Relaxed crystal structures

Th2BCl2 (R-3m), relaxed in r2SCAN+rVV10:
{"group": "R-3m", "cell": {"a": 3.968, "c": 28.388}, "sites": [["Th", "6c", 0, 0, 0.3849], ["B", "3a", 0, 0, 0], ["Cl", "6c", 0, 0, 0.2168]]}

ThSe (Fm-3m), relaxed in r2SCAN+rVV10:
{"group": "Fm-3m", "cell": {"a": 5.922}, "sites": [["Th", "4a", 0, 0, 0], ["Se", "4b", 0.5, 0.5, 0.5]]}

ThO (Fm-3m), relaxed in r2SCAN+rVV10:
{"group": "Fm-3m", "cell": {"a": 5.066}, "sites": [["Th", "4a", 0, 0, 0], ["O", "4b", 0.5, 0.5, 0.5]]}

ThN (Fm-3m), relaxed in r2SCAN+rVV10:
{"group": "Fm-3m", "cell": {"a": 5.156}, "sites": [["Th", "4a", 0, 0, 0], ["N", "4b", 0.5, 0.5, 0.5]]}

SrTh3RuS3 (Pm-3m), relaxed in r2SCAN+rVV10:
{"group": "Pm-3m", "cell": {"a": 5.793}, "sites": [["Sr", "1a", 0, 0, 0], ["Th", "3c", 0, 0.5, 0.5], ["Ru", "1b", 0.5, 0.5, 0.5], ["S", "3d", 0.5, 0, 0]]}

SrTh3RuS3 (P4/mmm), relaxed in r2SCAN+rVV10:
{"group": "P4/mmm", "cell": {"a": 4.098, "c": 11.629}, "sites": [["Sr", "1a", 0, 0, 0], ["S", "1c", 0.5, 0.5, 0], ["Th", "2h", 0.5, 0.5, 0.2606], ["S", "2g", 0, 0, 0.2488], ["Th", "1b", 0, 0, 0.5], ["Ru", "1d", 0.5, 0.5, 0.5]]}

BaTh3RuS3 (P4/mmm), relaxed in r2SCAN+rVV10:
{"group": "P4/mmm", "cell": {"a": 4.171, "c": 11.739}, "sites": [["Ba", "1a", 0, 0, 0], ["S", "1c", 0.5, 0.5, 0], ["Th", "2h", 0.5, 0.5, 0.2644], ["S", "2g", 0, 0, 0.2568], ["Th", "1b", 0, 0, 0.5], ["Ru", "1d", 0.5, 0.5, 0.5]]}

Ba2Th5S7 (I4/mmm), no spin, relaxed in r2SCAN+rVV10:
{"group": "I4/mmm", "cell": {"a": 4.135, "c": 41.269}, "sites": [["Th", "2a", 0, 0, 0], ["S", "2b", 0, 0, 0.5], ["S", "4e", 0, 0, 0.0682], ["Th", "4e", 0, 0, 0.1366], ["S", "4e", 0, 0, 0.2065], ["Ba", "4e", 0, 0, 0.2865], ["S", "4e", 0, 0, 0.361], ["Th", "4e", 0, 0, 0.4309]]}

SrTh13RuS13 (P4/mmm), relaxed in r2SCAN+rVV10:
{"group": "P4/mmm", "cell": {"a": 4.043, "c": 40.219}, "sites": [["Sr", "1a", 0, 0, 0], ["S", "1c", 0.5, 0.5, 0], ["S", "2g", 0, 0, 0.0717], ["Th", "2g", 0, 0, 0.1431], ["S", "2g", 0, 0, 0.2143], ["Th", "2g", 0, 0, 0.2855], ["S", "2g", 0, 0, 0.357], ["Th", "2g", 0, 0, 0.4291], ["Ru", "1b", 0, 0, 0.5], ["Th", "2h", 0.5, 0.5, 0.0741], ["S", "2h", 0.5, 0.5, 0.1446], ["Th", "2h", 0.5, 0.5, 0.2152], ["S", "2h", 0.5, 0.5, 0.2858], ["Th", "2h", 0.5, 0.5, 0.3564], ["S", "2h", 0.5, 0.5, 0.4275], ["Th", "1d", 0.5, 0.5, 0.5]]}

SrTh13RuS13 (P4/mmm), relaxed in r2SCAN:
{"group": "P4/mmm", "cell": {"a": 4.056, "c": 40.371}, "sites": [["Sr", "1a", 0, 0, 0], ["S", "1c", 0.5, 0.5, 0], ["S", "2g", 0, 0, 0.0718], ["Th", "2g", 0, 0, 0.1431], ["S", "2g", 0, 0, 0.2143], ["Th", "2g", 0, 0, 0.2855], ["S", "2g", 0, 0, 0.357], ["Th", "2g", 0, 0, 0.4291], ["Ru", "1b", 0, 0, 0.5], ["Th", "2h", 0.5, 0.5, 0.0743], ["S", "2h", 0.5, 0.5, 0.1447], ["Th", "2h", 0.5, 0.5, 0.2152], ["S", "2h", 0.5, 0.5, 0.2858], ["Th", "2h", 0.5, 0.5, 0.3564], ["S", "2h", 0.5, 0.5, 0.4274], ["Th", "1d", 0.5, 0.5, 0.5]]}

SrTh13RuS13 (Cmcm), relaxed in r2SCAN+rVV10:
{"group": "Cmcm", "cell": {"a": 3.999, "b": 160.875, "c": 4.07}, "sites": [["Th", "4c", 0, 0.0092, 0.25], ["S", "4c", 0, 0.0271, 0.25], ["Th", "4c", 0, 0.0449, 0.25], ["S", "4c", 0, 0.0626, 0.25], ["Th", "4c", 0, 0.0803, 0.25], ["S", "4c", 0, 0.098, 0.25], ["Th", "4c", 0, 0.1158, 0.25], ["S", "4c", 0, 0.1335, 0.25], ["Th", "4c", 0, 0.1512, 0.25], ["S", "4c", 0, 0.1689, 0.25], ["Th", "4c", 0, 0.1866, 0.25], ["S", "4c", 0, 0.2043, 0.25], ["Th", "4c", 0, 0.2219, 0.25], ["S", "4c", 0, 0.2403, 0.25], ["Sr", "4c", 0, 0.2592, 0.25], ["S", "4c", 0, 0.2773, 0.25], ["Th", "4c", 0, 0.2953, 0.25], ["S", "4c", 0, 0.3131, 0.25], ["Th", "4c", 0, 0.3309, 0.25], ["S", "4c", 0, 0.3486, 0.25], ["Th", "4c", 0, 0.3664, 0.25], ["S", "4c", 0, 0.3841, 0.25], ["Th", "4c", 0, 0.4018, 0.25], ["S", "4c", 0, 0.4196, 0.25], ["Th", "4c", 0, 0.4373, 0.25], ["S", "4c", 0, 0.4552, 0.25], ["Th", "4c", 0, 0.4734, 0.25], ["Ru", "4c", 0, 0.493, 0.25]]}

SrTh13RuS13 (R3), relaxed in r2SCAN+rVV10:
{"group": "R3", "cell": {"a": 10.733, "c": 19.902}, "sites": [["Sr", "3a", 0, 0, 0.0008], ["Th", "9b", 0.4333, 0.1422, -0.0002], ["Th", "9b", 0.5659, 0.8537, -0.0008], ["Th", "3a", 0, 0, 0.4994], ["Th", "9b", 0.43, 0.1471, 0.5024], ["Th", "9b", 0.5705, 0.8564, 0.5], ["Ru", "3a", 0, 0, 0.2496], ["S", "9b", 0.4278, 0.1418, 0.2504], ["S", "9b", 0.5697, 0.8601, 0.2501], ["S", "3a", 0, 0, 0.7505], ["S", "9b", 0.4279, 0.1411, 0.7508], ["S", "9b", 0.5746, 0.8566, 0.7497]]}
